Relaxed crystal structures

CuMgFeO3 (P4/nmm), relaxed in r2SCAN+U:
{"group": "P4/nmm", "origin": 2, "cell": {"a": 3.065, "c": 12.342}, "sites": [["Cu", "2c", 0.25, 0.25, 0.2491], ["Mg", "2c", 0.25, 0.25, 0.9145], ["Fe", "2c", 0.25, 0.25, 0.5875], ["O", "2c", 0.25, 0.25, 0.0827], ["O", "2c", 0.25, 0.25, 0.4181], ["O", "2c", 0.25, 0.25, 0.7504]]}

CuMgFeO3 (P21/c), relaxed in r2SCAN+U:
{"group": "P2_1/a", "cell": {"a": 5.256, "b": 6.085, "c": 8.273, "beta": 102.2}, "sites": [["Cu", "4e", 0.2463, 0.6271, 0.002], ["Fe", "4e", 0.0227, 0.6169, 0.3348], ["Mg", "4e", 0.0308, 0.1257, 0.3421], ["O", "4e", 0.3211, 0.6315, 0.2293], ["O", "4e", 0.326, 0.123, 0.2232], ["O", "4e", 0.7583, 0.6209, 0.5004]]}

CuMgFeO3 (P3m1), relaxed in r2SCAN+U:
{"group": "P3m1", "cell": {"a": 3.124, "c": 8.266}, "sites": [["Cu", "1a", 0, 0, 0], ["O", "1a", 0, 0, 0.2205], ["Fe", "1b", "1/3", "2/3", 0.3392], ["O", "1c", "2/3", "1/3", 0.4624], ["Mg", "1c", "2/3", "1/3", 0.7], ["O", "1a", 0, 0, 0.7774]]}

CuMgFeO3 (C2/m), relaxed in r2SCAN+U:
{"group": "C2/m", "cell": {"a": 16.274, "b": 3.049, "c": 5.231, "beta": 96.49}, "sites": [["Cu", "4i", 0.2494, 0, 0.7403], ["Fe", "4i", 0.0827, 0, 0.3592], ["Mg", "4i", 0.5783, 0, 0.8561], ["O", "4i", 0.1369, 0, 0.7043], ["O", "4i", 0.6369, 0, 0.217], ["O", "2a", 0, 0, 0], ["O", "2d", 0, 0.5, 0.5]]}

CuMgFeO3 (P2/m), relaxed in r2SCAN+U:
{"group": "P2/m", "cell": {"a": 5.224, "b": 3.016, "c": 48.915, "beta": 90.04}, "sites": [["Mg", "1a", 0, 0, 0], ["Mg", "1e", 0.5, 0.5, 0], ["O", "2m", 0.3336, 0, 0.0247], ["O", "2n", 0.8334, 0.5, 0.0247], ["Mg", "2m", 0.6674, 0, 0.0494], ["Mg", "2n", 0.1667, 0.5, 0.0494], ["O", "2m", 0.0011, 0, 0.074], ["O", "2n", 0.5, 0.5, 0.0741], ["Mg", "2m", 0.3353, 0, 0.0987], ["Mg", "2n", 0.8328, 0.5, 0.0989], ["O", "2m", 0.6706, 0, 0.1232], ["O", "2n", 0.1642, 0.5, 0.1231], ["Fe", "2m", 0.0043, 0, 0.1507], ["Mg", "2n", 0.5009, 0.5, 0.1497], ["O", "2m", 0.3278, 0, 0.169], ["O", "2n", 0.838, 0.5, 0.1691], ["Cu", "2m", 0.3289, 0, 0.2063], ["Cu", "2n", 0.8362, 0.5, 0.2066], ["O", "2m", 0.3328, 0, 0.2437], ["O", "2n", 0.8324, 0.5, 0.2439], ["Fe", "2m", 0.6658, 0, 0.2652], ["Fe", "2n", 0.1663, 0.5, 0.2651], ["O", "2m", -0.0003, 0, 0.2865], ["O", "2n", 0.4993, 0.5, 0.2865], ["Cu", "2m", -0.0002, 0, 0.3239], ["Cu", "2n", 0.4994, 0.5, 0.3239], ["O", "2m", -0.0003, 0, 0.3612], ["O", "2n", 0.4997, 0.5, 0.3612], ["Fe", "2m", 0.3332, 0, 0.3826], ["Fe", "2n", 0.8332, 0.5, 0.3826], ["O", "2m", 0.6667, 0, 0.4039], ["O", "2n", 0.1666, 0.5, 0.4039], ["Cu", "2m", 0.6666, 0, 0.4413], ["Cu", "2n", 0.1666, 0.5, 0.4413], ["O", "2m", 0.6665, 0, 0.4786], ["O", "2n", 0.1665, 0.5, 0.4786], ["Fe", "1c", 0, 0, 0.5], ["Fe", "1h", 0.5, 0.5, 0.5]]}

CuMgFeO3 (Cm), relaxed in r2SCAN+U:
{"group": "Cm", "cell": {"a": 5.27, "b": 9.111, "c": 8.278, "beta": 102.26}, "sites": [["Cu", "2a", 0, 0, 0], ["Cu", "4b", -0.0099, 0.3327, 0.0038], ["O", "2a", 0.0731, 0, 0.2265], ["O", "4b", 0.0661, 0.3298, 0.2308], ["Mg", "2a", 0.7773, 0, 0.3475], ["Fe", "4b", 0.7733, 0.3342, 0.3427], ["O", "2a", 0.4821, 0, 0.4984], ["O", "4b", 0.4967, 0.3317, 0.499], ["Fe", "2a", 0.2194, 0, 0.6751], ["Mg", "4b", 0.2138, 0.3322, 0.6646], ["O", "2a", 0.9227, 0, 0.7743], ["O", "4b", 0.9169, 0.3362, 0.7785]]}

CuMgFeO3 (Pbca), relaxed in r2SCAN+U:
{"group": "Pbca", "cell": {"a": 6.086, "b": 5.255, "c": 16.172}, "sites": [["Cu", "8c", 0.873, 0.0851, 0.249], ["Fe", "8c", 0.8832, 0.4223, 0.0827], ["Mg", "8c", 0.3743, 0.4167, 0.0789], ["O", "8c", 0.8685, 0.0888, 0.1353], ["O", "8c", 0.3769, 0.0819, 0.1384], ["O", "8c", 0.8791, 0.7418, -0.0002]]}

CuMgFeO3 (P21/c), relaxed in r2SCAN+U:
{"group": "P2_1/a", "cell": {"a": 5.238, "b": 6.054, "c": 16.334, "beta": 96.11}, "sites": [["Fe", "4e", 0.25, 0.1259, 0.0001], ["O", "4e", 0.6049, 0.1242, 0.0636], ["O", "4e", 0.6047, 0.6242, 0.0639], ["Cu", "4e", 0.6404, 0.1218, 0.176], ["Cu", "4e", 0.6438, 0.629, 0.1764], ["O", "4e", 0.6769, 0.1215, 0.2882], ["O", "4e", 0.683, 0.6319, 0.2897], ["Fe", "4e", 0.0327, 0.618, 0.3436], ["Mg", "4e", 0.0321, 0.1257, 0.3468], ["O", "4e", 0.3947, 0.1213, 0.4263], ["O", "4e", 0.3899, 0.626, 0.427], ["Mg", "4e", 0.749, 0.1256, 0.5002]]}

CuMgFeO3 (Cc), relaxed in r2SCAN+U:
{"group": "Cc", "cell": {"a": 9.706, "b": 5.675, "c": 5.219, "beta": 90.93}, "sites": [["Cu", "4a", 0, 0.3744, 0], ["Mg", "4a", 0.3523, 0.3348, 0.0084], ["Fe", "4a", 0.6866, 0.3364, 0.0039], ["O", "4a", 0.0233, 0.3007, 0.3836], ["O", "4a", 0.3401, 0.3401, 0.3846], ["O", "4a", 0.6944, 0.3496, 0.369]]}

CuMgFeO3 (P21/m), relaxed in r2SCAN+U:
{"group": "P2_1/m", "cell": {"a": 5.22, "b": 3.028, "c": 32.555, "beta": 92.96}, "sites": [["Cu", "2e", 0.1113, 0.25, 0.088], ["Cu", "2e", 0.3873, 0.25, 0.912], ["Cu", "2e", 0.6592, 0.25, 0.7362], ["Cu", "2e", 0.8312, 0.25, 0.2641], ["Mg", "2e", 0.2507, 0.25, 0.5], ["Mg", "2e", 0.6086, 0.25, 0.5744], ["Mg", "2e", 0.8927, 0.25, 0.4259], ["Mg", "2e", 0.97, 0.25, 0.6506], ["Fe", "2e", 0.0261, 0.25, 0.8239], ["Fe", "2e", 0.4742, 0.25, 0.1758], ["Fe", "2e", 0.532, 0.25, 0.3475], ["Fe", "2e", 0.75, 0.25, 1], ["O", "2e", 0.094, 0.25, 0.0318], ["O", "2e", 0.1295, 0.25, 0.1443], ["O", "2e", 0.217, 0.25, 0.3889], ["O", "2e", 0.2896, 0.25, 0.6108], ["O", "2e", 0.3698, 0.25, 0.8558], ["O", "2e", 0.4058, 0.25, 0.9683], ["O", "2e", 0.5716, 0.25, 0.463], ["O", "2e", 0.6396, 0.25, 0.6798], ["O", "2e", 0.6817, 0.25, 0.7924], ["O", "2e", 0.8179, 0.25, 0.2078], ["O", "2e", 0.8486, 0.25, 0.3203], ["O", "2e", 0.9295, 0.25, 0.5372]]}
